Relaxed structures from a DFT study of a single Rh adatom on Rh(111) under 3% of biaxial tension

They can include metastable forms and reference structures, such as a clean host or a free molecule. Learned potentials proposed many of the starting structures, and made any amorphous part.

A clean slab (Rh64, net moment 1 μB), relaxed in r2SCAN+rVV10 with the first 32 atoms held:
64
Lattice="11.0361 0 0 5.518 9.5575 0 0 0 22.1" pbc="T T F"
Rh 1.379 0.796 2
Rh 4.138 0.796 2
Rh 6.897 0.796 2
Rh 9.656 0.796 2
Rh 2.759 3.186 2
Rh 5.518 3.186 2
Rh 8.277 3.186 2
Rh 11.036 3.186 2
Rh 4.138 5.575 2
Rh 6.897 5.575 2
Rh 9.656 5.575 2
Rh 12.415 5.575 2
Rh 5.518 7.965 2
Rh 8.277 7.965 2
Rh 11.036 7.965 2
Rh 13.795 7.965 2
Rh 2.759 1.593 4.187
Rh 5.518 1.593 4.187
Rh 8.277 1.593 4.187
Rh 11.036 1.593 4.187
Rh 4.138 3.982 4.187
Rh 6.897 3.982 4.187
Rh 9.656 3.982 4.187
Rh 12.415 3.982 4.187
Rh 5.518 6.372 4.187
Rh 8.277 6.372 4.187
Rh 11.036 6.372 4.187
Rh 13.795 6.372 4.187
Rh 6.897 8.761 4.187
Rh 9.656 8.761 4.187
Rh 12.415 8.761 4.187
Rh 15.174 8.761 4.187
Rh 0 0 6.31
Rh 2.759 0 6.31
Rh 5.518 0 6.31
Rh 8.277 0 6.31
Rh 1.379 2.389 6.31
Rh 4.138 2.389 6.31
Rh 6.897 2.389 6.31
Rh 9.656 2.389 6.31
Rh 2.759 4.779 6.31
Rh 5.518 4.779 6.31
Rh 8.277 4.779 6.31
Rh 11.036 4.779 6.31
Rh 4.138 7.168 6.31
Rh 6.897 7.168 6.31
Rh 9.656 7.168 6.31
Rh 12.415 7.168 6.31
Rh 1.379 0.796 8.424
Rh 4.138 0.796 8.424
Rh 6.897 0.796 8.424
Rh 9.656 0.796 8.424
Rh 2.759 3.186 8.424
Rh 5.518 3.186 8.424
Rh 8.277 3.186 8.424
Rh 11.036 3.186 8.424
Rh 4.138 5.575 8.424
Rh 6.897 5.575 8.424
Rh 9.656 5.575 8.424
Rh 12.415 5.575 8.424
Rh 5.518 7.965 8.424
Rh 8.277 7.965 8.424
Rh 11.036 7.965 8.424
Rh 13.795 7.965 8.424

A clean slab (Rh64), relaxed in PBEsol with the first 32 atoms held:
64
Lattice="11.0128 0 0 5.5064 9.5374 0 0 0 22.0534" pbc="T T F"
Rh 1.376 0.795 1.996
Rh 4.13 0.795 1.996
Rh 6.883 0.795 1.996
Rh 9.636 0.795 1.996
Rh 2.753 3.179 1.996
Rh 5.506 3.179 1.996
Rh 8.259 3.179 1.996
Rh 11.013 3.179 1.996
Rh 4.13 5.564 1.996
Rh 6.883 5.564 1.996
Rh 9.636 5.564 1.996
Rh 12.389 5.564 1.996
Rh 5.506 7.948 1.996
Rh 8.259 7.948 1.996
Rh 11.013 7.948 1.996
Rh 13.766 7.948 1.996
Rh 2.753 1.59 4.178
Rh 5.506 1.59 4.178
Rh 8.259 1.59 4.178
Rh 11.013 1.59 4.178
Rh 4.13 3.974 4.178
Rh 6.883 3.974 4.178
Rh 9.636 3.974 4.178
Rh 12.389 3.974 4.178
Rh 5.506 6.358 4.178
Rh 8.259 6.358 4.178
Rh 11.013 6.358 4.178
Rh 13.766 6.358 4.178
Rh 6.883 8.743 4.178
Rh 9.636 8.743 4.178
Rh 12.389 8.743 4.178
Rh 15.142 8.743 4.178
Rh 0 0 6.279
Rh 2.753 0 6.279
Rh 5.506 0 6.279
Rh 8.259 0 6.279
Rh 1.377 2.384 6.279
Rh 4.13 2.384 6.279
Rh 6.883 2.384 6.279
Rh 9.636 2.384 6.279
Rh 2.753 4.769 6.279
Rh 5.506 4.769 6.279
Rh 8.259 4.769 6.279
Rh 11.013 4.769 6.279
Rh 4.13 7.153 6.279
Rh 6.883 7.153 6.279
Rh 9.636 7.153 6.279
Rh 12.389 7.153 6.279
Rh 1.376 0.795 8.387
Rh 4.13 0.795 8.387
Rh 6.883 0.795 8.387
Rh 9.636 0.795 8.387
Rh 2.753 3.179 8.387
Rh 5.506 3.179 8.387
Rh 8.259 3.179 8.387
Rh 11.013 3.179 8.387
Rh 4.13 5.564 8.387
Rh 6.883 5.564 8.387
Rh 9.636 5.564 8.387
Rh 12.389 5.564 8.387
Rh 5.506 7.948 8.387
Rh 8.259 7.948 8.387
Rh 11.013 7.948 8.387
Rh 13.766 7.948 8.387

A clean slab (Rh64), relaxed in RPBE with the first 32 atoms held:
64
Lattice="11.2272 0 0 5.6136 9.7231 0 0 0 22.4828" pbc="T T F"
Rh 1.403 0.81 2.035
Rh 4.21 0.81 2.035
Rh 7.017 0.81 2.035
Rh 9.824 0.81 2.035
Rh 2.807 3.241 2.035
Rh 5.614 3.241 2.035
Rh 8.42 3.241 2.035
Rh 11.227 3.241 2.035
Rh 4.21 5.672 2.035
Rh 7.017 5.672 2.035
Rh 9.824 5.672 2.035
Rh 12.63 5.672 2.035
Rh 5.614 8.103 2.035
Rh 8.42 8.103 2.035
Rh 11.227 8.103 2.035
Rh 14.034 8.103 2.035
Rh 2.807 1.62 4.26
Rh 5.614 1.62 4.26
Rh 8.42 1.62 4.26
Rh 11.227 1.62 4.26
Rh 4.21 4.051 4.26
Rh 7.017 4.051 4.26
Rh 9.824 4.051 4.26
Rh 12.63 4.051 4.26
Rh 5.614 6.482 4.26
Rh 8.42 6.482 4.26
Rh 11.227 6.482 4.26
Rh 14.034 6.482 4.26
Rh 7.017 8.913 4.26
Rh 9.824 8.913 4.26
Rh 12.63 8.913 4.26
Rh 15.437 8.913 4.26
Rh 0 0 6.396
Rh 2.807 0 6.396
Rh 5.614 0 6.396
Rh 8.42 0 6.396
Rh 1.403 2.431 6.396
Rh 4.21 2.431 6.396
Rh 7.017 2.431 6.396
Rh 9.824 2.431 6.396
Rh 2.807 4.862 6.396
Rh 5.614 4.862 6.396
Rh 8.42 4.862 6.396
Rh 11.227 4.862 6.396
Rh 4.21 7.292 6.396
Rh 7.017 7.292 6.396
Rh 9.824 7.292 6.396
Rh 12.63 7.292 6.396
Rh 1.403 0.81 8.547
Rh 4.21 0.81 8.547
Rh 7.017 0.81 8.547
Rh 9.824 0.81 8.547
Rh 2.807 3.241 8.547
Rh 5.614 3.241 8.547
Rh 8.42 3.241 8.547
Rh 11.227 3.241 8.547
Rh 4.21 5.672 8.547
Rh 7.017 5.672 8.547
Rh 9.824 5.672 8.547
Rh 12.63 5.672 8.547
Rh 5.614 8.103 8.547
Rh 8.42 8.103 8.547
Rh 11.227 8.103 8.547
Rh 14.034 8.103 8.547
